Relaxed surfaces of Sb4S3 (R-3m)

Miller indices refer to the conventional cell with roughly a = 4.0 Å, c = 40.5 Å. A slab's termination, or an adsorbate's site, needn't be the most stable one. Unless it was free, the lattice is the bulk crystal's, which may come from another functional.

A (0001) slab (3 S and 4 Sb atoms), relaxed in r2SCAN+D4 with the first 2 atoms held:
7
Lattice="4.0159 0 0 -2.008 3.4779 0 0 0 24.8847" pbc="T T F"
Sb 0 0 11.985
S 0 2.319 13.36
S 0 0 7.125
Sb 0 2.319 8.477
S 2.008 1.159 10.247
Sb 2.008 1.159 16.241
Sb 0 0 17.886

A (1 0 -1 10) slab (30 S and 40 Sb atoms), relaxed in r2SCAN+D4 with the first 18 atoms held:
70
Lattice="8.0319 0 0 0 17.6894 0 0 0 27.6063" pbc="T T F"
Sb 0 12.714 12.394
Sb 4.016 12.714 12.394
Sb 2.008 10.724 12.586
Sb 6.024 10.724 12.586
Sb 2.008 6.084 13.542
Sb 6.024 6.084 13.542
S 0 7.882 13.516
S 4.016 7.882 13.516
S 0 4.014 13.803
S 4.016 4.014 13.803
S 0 0.145 14.09
S 4.016 0.145 14.09
Sb 2.008 1.944 14.064
Sb 6.024 1.944 14.064
Sb 2.008 14.993 15.021
Sb 6.024 14.993 15.021
Sb 0 13.003 15.212
Sb 4.016 13.003 15.212
Sb 4.697 7.722 7.18
Sb 7.355 7.717 7.18
Sb 6.024 2.184 8.317
Sb 2.009 1.444 8.379
S 4.128 3.815 8.418
S 7.92 3.815 8.418
S 0.11 17.461 8.509
S 3.906 17.46 8.51
Sb 2.008 14.905 8.615
Sb 6.024 14.852 8.572
S 4.041 13.343 8.802
S 8.007 13.342 8.802
Sb 2.008 10.315 9.691
Sb 6.024 10.411 9.771
Sb 4.082 8.373 9.892
Sb 7.967 8.374 9.891
S 6.024 1.773 10.802
S 2.008 1.746 10.866
Sb 4.022 3.957 10.936
Sb 8.025 3.958 10.935
S 2.008 5.691 10.951
S 6.024 5.72 11.012
S 6.024 15.568 10.993
S 2.008 15.524 11.062
Sb 0.002 17.348 11.067
Sb 4.014 17.347 11.068
Sb 0.002 8.37 16.539
Sb 4.013 8.369 16.539
S 2.008 10.192 16.544
S 6.024 2.307 16.595
S 6.023 10.149 16.614
S 2.008 2.336 16.655
Sb 4.022 4.07 16.671
Sb 8.026 4.07 16.671
S 2.008 6.282 16.74
S 6.024 6.254 16.805
Sb 4.081 17.343 17.715
Sb 7.966 17.344 17.714
Sb 6.024 15.306 17.835
Sb 2.008 15.402 17.916
S 4.041 12.375 18.804
S 8.007 12.374 18.805
Sb 2.008 10.812 18.991
Sb 6.023 10.865 19.034
S 0.11 8.257 19.096
S 3.906 8.256 19.097
S 4.128 4.213 19.188
S 7.92 4.212 19.188
Sb 2.007 6.583 19.228
Sb 6.024 5.843 19.289
Sb 4.693 0.31 20.426
Sb 7.351 0.306 20.427

A (11-23) slab (42 S and 56 Sb atoms), relaxed in r2SCAN+D4 with the first 32 atoms held:
98
Lattice="13.9116 0 0 -1.1593 13.5111 0 0 0 28.1797" pbc="T T F"
Sb 0 5.204 11.983
Sb 6.956 5.204 11.983
Sb 2.319 6.815 12.225
Sb 9.274 6.815 12.225
S 4.637 9.541 12.635
S 11.593 9.541 12.635
Sb 0 10.9 12.839
Sb 6.956 10.9 12.839
S 2.319 12.616 13.097
S 9.274 12.616 13.097
Sb 5.796 0.82 13.355
Sb 12.752 0.82 13.355
S 1.159 2.18 13.559
S 8.115 2.18 13.559
Sb 3.478 4.906 13.969
Sb 10.434 4.906 13.969
Sb 5.796 6.516 14.211
Sb 12.752 6.516 14.211
S 1.159 9.242 14.62
S 8.115 9.242 14.62
Sb 3.478 10.602 14.825
Sb 10.434 10.602 14.825
S 5.796 12.317 15.083
S 12.752 12.317 15.083
Sb 2.319 0.522 15.34
Sb 9.274 0.522 15.34
S 4.637 1.882 15.545
S 11.593 1.882 15.545
Sb 0 4.607 15.954
Sb 6.956 4.607 15.954
Sb 2.319 6.218 16.197
Sb 9.274 6.218 16.197
S 12.608 13.5 7.363
Sb 2.217 1.977 7.699
S 11.512 3.102 7.821
Sb 7.737 5.183 7.762
Sb 0.63 5.358 7.849
Sb 9.343 1.994 7.854
S 4.414 3.225 7.861
Sb 8.436 7.924 8.187
Sb 1.381 8.079 8.314
Sb -0.511 11.6 8.708
S 3.343 0.037 8.828
S 11.455 10.08 8.795
S 4.61 9.812 9.049
S 9.168 13.471 8.981
Sb 6.629 11.146 9.129
Sb 12.57 1.306 9.239
Sb 5.406 1.498 9.248
Sb 10.026 5.987 9.498
Sb 2.982 6.05 9.465
Sb 6.17 6.691 9.577
Sb 13.05 6.858 9.742
S 1.156 2.774 9.804
S 8.298 2.846 9.943
S 7.993 9.739 10.771
Sb 10.472 11.1 10.848
S 1.21 9.777 10.912
Sb 3.398 11.053 10.94
S 5.876 12.705 10.963
S 12.726 12.692 10.952
Sb 2.27 1.087 11.421
S 4.536 2.445 11.444
Sb 9.349 1.103 11.45
S 11.532 2.442 11.773
S 4.698 8.98 16.407
S 11.694 8.977 16.736
Sb 6.881 10.319 16.729
Sb 0.049 10.335 16.759
Sb 12.832 0.369 17.24
S 2.345 12.241 17.228
S 9.195 12.228 17.217
Sb 5.758 0.322 17.332
S 1.108 1.645 17.268
S 8.238 1.683 17.409
S 7.932 8.576 18.236
Sb 3.18 4.565 18.438
S 1.163 8.649 18.375
Sb 10.06 4.732 18.603
Sb 6.204 5.435 18.682
Sb 13.248 5.372 18.715
Sb 10.824 9.924 18.932
Sb 3.66 10.116 18.94
Sb 9.601 0.277 19.05
S 11.62 1.61 19.13
S 5.903 11.462 19.199
S 4.775 1.343 19.384
S 12.887 11.385 19.352
Sb 1.671 13.333 19.472
Sb 0.937 3.343 19.865
Sb 7.795 3.498 19.993
Sb 1.689 6.064 20.33
S 11.816 8.197 20.319
Sb 6.887 9.428 20.325
Sb 8.493 6.239 20.418
S 4.718 8.32 20.358
Sb 0.101 9.445 20.481
S 2.463 11.434 20.817

A (11-26) slab (21 S and 28 Sb atoms), relaxed in r2SCAN+D4 with the first 17 atoms held:
49
Lattice="6.9558 0 0 2.3186 13.9515 0 0 0 27.4759" pbc="T T F"
Sb 2.319 6.022 11.455
Sb 8.115 13.879 11.72
S 1.159 1.244 12.116
S 4.637 8.661 12.248
Sb 6.956 9.978 12.644
Sb 3.478 3.884 12.909
S 2.319 11.64 13.143
Sb 5.796 5.444 13.378
Sb 4.637 13.301 13.643
S 4.637 0.666 14.039
S 8.115 8.083 14.171
Sb 3.478 9.4 14.567
Sb 6.956 3.306 14.832
S 5.796 11.062 15.066
Sb 2.319 4.866 15.301
Sb 8.115 12.723 15.566
S 1.159 0.088 15.961
Sb 7.734 4.984 6.956
S 5.614 13.073 7.558
Sb 1.594 7.618 7.69
Sb 5.863 0.942 8.097
S 1.113 2.089 8.333
S 4.442 9.553 8.633
Sb 3.093 5.436 8.699
Sb 6.43 11.089 8.717
Sb 6.177 6.359 8.89
S 2.157 12.891 9.229
Sb 2.2 0.272 9.587
S 4.669 1.762 10.136
S 8.169 9.052 10.608
Sb 3.364 10.348 10.702
Sb 6.983 4.472 10.946
S 5.933 11.981 11.059
S 4.789 7.54 16.216
Sb 7.021 8.86 16.476
Sb 5.912 4.399 17.255
S 2.486 10.634 17.256
Sb 3.093 3.18 17.537
S 1.139 6.773 17.457
Sb 4.678 12.163 17.523
S 7.237 13.601 17.913
Sb 0.439 2.529 18.749
Sb 4.205 8.113 18.685
S 5.895 9.823 18.896
Sb 8.486 11.921 19.252
S 3.6 13.085 19.634
S 5.41 6.317 19.921
Sb 7.798 6.967 19.85
Sb 2.218 4.369 20.042
